Relaxed structures: Fd-3m La2Zr2O7(110) on Pm-3m KMgF3(110)

1 cell of La2Zr2O7(110) on 4 of KMgF3(110), with [1-10] along [001]; the film is strained by +3.6% and +3.6% in the plane and −2.1% along its normal. The learned potential PET-MAD placed the film on the substrate, for up to three pairs of terminations. DFT then relaxed up to 6 Å on each side of the interface, with the rest of the substrate held and the rest of the film rigid, and the same atoms of each slab alone.

The interface (84 F, 28 K, 20 La, 28 Mg, 70 O and 20 Zr atoms), relaxed in r2SCAN+rVV10:
250
Lattice="7.9 0 0 0 11.1723 0 0 0 53.76" pbc="T T F"
F 1.975 4.186 7.305
F 5.925 4.186 7.305
F 1.975 9.772 7.305
F 5.925 9.772 7.305
K 0.001 5.454 8.307
K 3.951 5.454 8.307
K 0.001 11.04 8.307
K 3.951 11.04 8.307
F 0 2.564 8.49
F 3.95 2.564 8.49
F 0 8.15 8.49
F 3.95 8.15 8.49
Mg 1.976 2.843 8.6
Mg 5.926 2.843 8.6
Mg 1.976 8.429 8.6
Mg 5.926 8.429 8.6
F 1.974 1.271 9.782
F 5.924 1.271 9.782
F 1.974 6.857 9.782
F 5.924 6.857 9.782
F 1.973 4.09 10.046
F 5.923 4.09 10.046
F 1.973 9.676 10.046
F 5.923 9.676 10.046
F 0.001 0.011 11.327
F 3.95 0.011 11.327
F 0.001 5.598 11.327
Mg 1.976 5.579 11.314
F 3.95 5.598 11.327
Mg 5.926 5.579 11.314
Mg 1.976 11.165 11.314
Mg 5.926 11.165 11.314
K 0 2.759 11.356
K 3.95 2.759 11.356
K 0 8.346 11.356
K 3.95 8.346 11.356
F 1.975 1.397 12.732
F 5.925 1.397 12.732
F 1.975 4.19 12.732
F 5.925 4.19 12.732
F 1.975 6.983 12.732
F 5.925 6.983 12.732
F 1.975 9.776 12.732
F 5.925 9.776 12.732
K 0 0 14.128
K 3.95 0 14.128
F 0 2.793 14.128
Mg 1.975 2.793 14.128
F 3.95 2.793 14.128
Mg 5.925 2.793 14.128
K 0 5.586 14.128
K 3.95 5.586 14.128
F 0 8.379 14.128
Mg 1.975 8.379 14.128
F 3.95 8.379 14.128
Mg 5.925 8.379 14.128
F 1.975 1.397 15.525
F 5.925 1.397 15.525
F 1.975 4.19 15.525
F 5.925 4.19 15.525
F 1.975 6.983 15.525
F 5.925 6.983 15.525
F 1.975 9.776 15.525
F 5.925 9.776 15.525
F 0 0 16.921
Mg 1.975 0 16.921
F 3.95 0 16.921
Mg 5.925 0 16.921
K 0 2.793 16.921
K 3.95 2.793 16.921
F 0 5.586 16.921
Mg 1.975 5.586 16.921
F 3.95 5.586 16.921
Mg 5.925 5.586 16.921
K 0 8.379 16.921
K 3.95 8.379 16.921
F 1.975 1.397 18.318
F 5.925 1.397 18.318
F 1.975 4.19 18.318
F 5.925 4.19 18.318
F 1.975 6.983 18.318
F 5.925 6.983 18.318
F 1.975 9.776 18.318
F 5.925 9.776 18.318
K 0 0 19.715
K 3.95 0 19.715
F 0 2.793 19.715
Mg 1.975 2.793 19.715
F 3.95 2.793 19.715
Mg 5.925 2.793 19.715
K 0 5.586 19.715
K 3.95 5.586 19.715
F 0 8.379 19.715
Mg 1.975 8.379 19.715
F 3.95 8.379 19.715
Mg 5.925 8.379 19.715
F 1.943 4.191 21.121
F 5.958 4.186 21.12
F 1.97 6.989 21.133
F 5.934 6.982 21.116
F 1.975 9.809 21.085
F 5.923 9.823 21.06
F 1.99 1.43 21.168
F 5.911 1.435 21.159
F 3.949 0.021 22.536
Mg 5.904 0.006 22.516
F 0.002 0.079 22.486
K 0.003 2.818 22.513
K 3.951 2.781 22.536
F 3.95 5.507 22.453
Mg 1.989 5.583 22.541
Mg 5.915 5.577 22.521
K 0.021 8.346 22.485
K 3.938 8.372 22.493
Mg 1.995 11.166 22.541
F 0.003 5.596 22.581
F 5.978 9.663 23.727
F 1.957 9.677 23.812
F 1.986 4.166 23.93
F 5.922 4.178 23.942
F 5.77 6.925 23.905
F 2.125 6.906 23.98
F 2.022 1.365 24.094
F 5.867 1.381 24.067
K 7.853 0.089 25.058
F 7.893 8.023 25.211
Mg 5.918 8.345 25.202
Mg 1.997 8.309 25.339
F 0.012 2.68 25.398
Mg 1.992 2.914 25.366
Mg 5.923 2.906 25.373
F 3.958 8.601 25.384
F 3.957 2.657 25.495
K 3.992 5.517 25.559
K 7.893 5.475 25.577
K 3.857 11.131 25.654
F 1.351 9.849 26.343
F 6.198 9.959 26.295
F 2.002 4.138 26.838
F 6.002 4.101 26.861
O 5.761 7.236 26.907
O 2.338 7.241 27.099
Zr 4.111 8.139 27.81
La 7.784 8.521 27.763
O 3.131 9.892 28.099
O 5.732 9.188 28.735
O 0.275 10.452 29.249
La 2.136 5.262 29.274
La 6.203 5.171 29.447
O 0.183 6.832 29.445
O 0.217 3.753 29.476
O 4.003 7.101 29.497
O 4.145 4.155 29.573
Zr 2.354 10.883 29.63
O 4.278 0.614 29.705
Zr 6.117 10.856 29.782
O 1.899 1.301 30.927
O 6.59 1.266 31.03
O 2.551 9.55 31.058
La 4.158 2.603 31.242
Zr 0.27 2.681 31.267
O 5.958 9.6 31.301
Zr 4.208 8.085 31.399
La 0.246 7.981 31.473
O 6.545 4.04 31.664
O 1.843 4.05 31.674
O 5.814 6.816 31.68
O 2.597 6.892 31.804
O 4.209 1.171 33.233
O 0.259 1.705 33.233
O 4.209 4.524 33.238
Zr 2.233 5.395 33.233
Zr 6.183 5.392 33.233
O 0.258 6.265 33.229
O 4.206 9.084 33.232
O 0.258 9.617 33.232
La 2.233 10.982 33.233
La 6.183 10.979 33.233
O 1.877 3.989 34.778
O 6.539 3.989 34.777
O 2.587 6.799 34.779
O 5.828 6.801 34.776
Zr 0.26 2.601 35.099
La 4.208 2.6 35.099
La 0.258 8.187 35.097
Zr 4.207 8.186 35.099
O 1.877 1.212 35.421
O 6.542 1.208 35.42
O 2.585 9.577 35.418
O 5.827 9.576 35.42
O 4.208 0.679 36.961
O 0.256 3.498 36.963
O 4.208 4.031 36.964
La 2.233 5.393 36.965
La 6.183 5.396 36.964
O 0.259 6.758 36.965
O 4.209 7.291 36.964
O 0.259 10.11 36.969
Zr 2.233 10.978 36.965
Zr 6.183 10.981 36.964
O 1.878 1.215 38.507
O 6.537 1.213 38.51
O 2.589 9.575 38.508
O 5.827 9.575 38.509
Zr 0.257 2.6 38.83
La 4.208 2.601 38.829
La 0.258 8.186 38.83
Zr 4.21 8.187 38.83
O 6.535 3.991 39.149
O 1.877 3.99 39.152
O 2.592 6.795 39.151
O 5.827 6.798 39.153
O 4.209 1.171 40.696
O 0.259 1.705 40.696
O 4.209 4.524 40.701
Zr 2.233 5.395 40.696
Zr 6.183 5.392 40.696
O 0.258 6.265 40.692
O 4.206 9.084 40.694
O 0.258 9.617 40.695
La 2.233 10.982 40.696
La 6.183 10.979 40.696
O 1.844 4.016 42.22
O 6.553 3.985 42.199
O 2.574 6.816 42.211
O 5.842 6.818 42.212
La 0.222 8.073 42.469
Zr 4.199 8.072 42.452
Zr 0.245 2.711 42.733
La 4.256 2.563 42.774
O 2.567 9.529 42.797
O 5.871 9.512 42.798
O 1.827 1.244 43.092
O 6.589 1.233 43.101
O 4.219 0.447 44.273
O 4.207 4.211 44.304
O 4.21 7.275 44.332
Zr 6.106 10.742 44.319
Zr 2.332 10.793 44.286
O 0.259 3.864 44.448
La 2.197 5.372 44.42
La 6.172 5.444 44.51
O 0.287 6.981 44.451
O 0.271 10.125 44.514
O 2.614 9.587 45.911
O 5.659 9.554 45.884
Zr 4.248 7.996 46.138
La 0.58 8.364 46.216
O 2.422 6.961 46.434
O 5.775 6.763 46.482

The strained slab of Fd-3m La2Zr2O7(110) alone (20 La, 70 O and 20 Zr atoms), relaxed in r2SCAN+rVV10:
110
Lattice="7.9 0 0 0 11.1723 0 0 0 33.6" pbc="T T F"
O 2.632 6.813 7.305
O 5.993 6.991 7.339
Zr 4.167 8.017 7.623
La 7.858 8.377 7.557
O 5.825 9.635 7.842
O 2.77 9.594 7.878
O 0.276 3.916 9.331
La 2.242 5.46 9.276
O 0.251 6.973 9.31
O 0.264 10.108 9.272
O 4.223 4.226 9.434
La 6.233 5.405 9.358
O 4.228 7.316 9.432
O 4.212 0.467 9.521
Zr 2.323 10.765 9.452
Zr 6.096 10.822 9.479
O 1.838 1.265 10.657
O 6.618 1.273 10.663
La 4.166 2.602 11.006
Zr 0.283 2.733 11.035
O 2.555 9.534 10.972
O 5.872 9.546 10.966
La 0.299 8.119 11.279
Zr 4.227 8.101 11.313
O 6.572 4.034 11.54
O 2.59 6.837 11.54
O 5.85 6.833 11.543
O 1.897 4.005 11.555
O 4.224 1.202 13.068
O 0.274 1.735 13.067
O 4.223 4.554 13.073
Zr 2.248 5.425 13.068
Zr 6.198 5.422 13.068
O 0.273 6.295 13.064
O 4.221 9.114 13.066
O 0.273 9.648 13.067
La 2.247 11.012 13.068
La 6.198 11.009 13.068
O 1.892 4.019 14.612
O 6.554 4.019 14.611
O 2.602 6.829 14.614
O 5.843 6.831 14.61
Zr 0.275 2.631 14.934
La 4.223 2.63 14.934
La 0.273 8.217 14.932
Zr 4.222 8.216 14.934
O 1.892 1.242 15.256
O 6.557 1.238 15.255
O 2.6 9.607 15.252
O 5.842 9.606 15.255
O 4.223 0.709 16.795
O 0.271 3.528 16.798
O 4.223 4.061 16.799
La 2.248 5.423 16.8
La 6.197 5.426 16.799
O 0.274 6.788 16.799
O 4.224 7.321 16.799
O 0.274 10.14 16.804
Zr 2.248 11.008 16.799
Zr 6.198 11.011 16.799
O 1.893 1.245 18.342
O 6.552 1.243 18.345
O 2.604 9.605 18.343
O 5.842 9.605 18.344
Zr 0.272 2.63 18.665
La 4.223 2.631 18.664
La 0.273 8.216 18.665
Zr 4.225 8.217 18.665
O 1.892 4.02 18.986
O 6.55 4.021 18.984
O 2.607 6.825 18.986
O 5.842 6.828 18.987
O 4.224 1.202 20.531
O 0.274 1.735 20.53
O 4.223 4.554 20.536
Zr 2.248 5.425 20.53
Zr 6.198 5.422 20.531
O 0.273 6.295 20.527
O 4.221 9.114 20.529
O 0.273 9.648 20.53
La 2.247 11.012 20.53
La 6.198 11.009 20.531
O 6.568 4.015 22.034
O 2.589 6.846 22.045
O 5.856 6.848 22.047
O 1.859 4.046 22.055
La 0.237 8.103 22.304
Zr 4.214 8.102 22.287
La 4.271 2.593 22.609
Zr 0.26 2.741 22.568
O 5.885 9.542 22.633
O 2.582 9.559 22.632
O 1.841 1.274 22.927
O 6.604 1.263 22.935
O 4.233 0.477 24.108
O 4.221 4.241 24.139
Zr 2.347 10.823 24.121
O 4.225 7.305 24.166
Zr 6.12 10.772 24.154
O 0.273 3.894 24.282
La 2.212 5.402 24.255
La 6.187 5.474 24.345
O 0.302 7.011 24.286
O 0.286 10.155 24.349
O 2.628 9.617 25.746
O 5.674 9.584 25.719
Zr 4.263 8.026 25.972
La 0.595 8.394 26.051
O 5.79 6.793 26.316
O 2.437 6.991 26.269
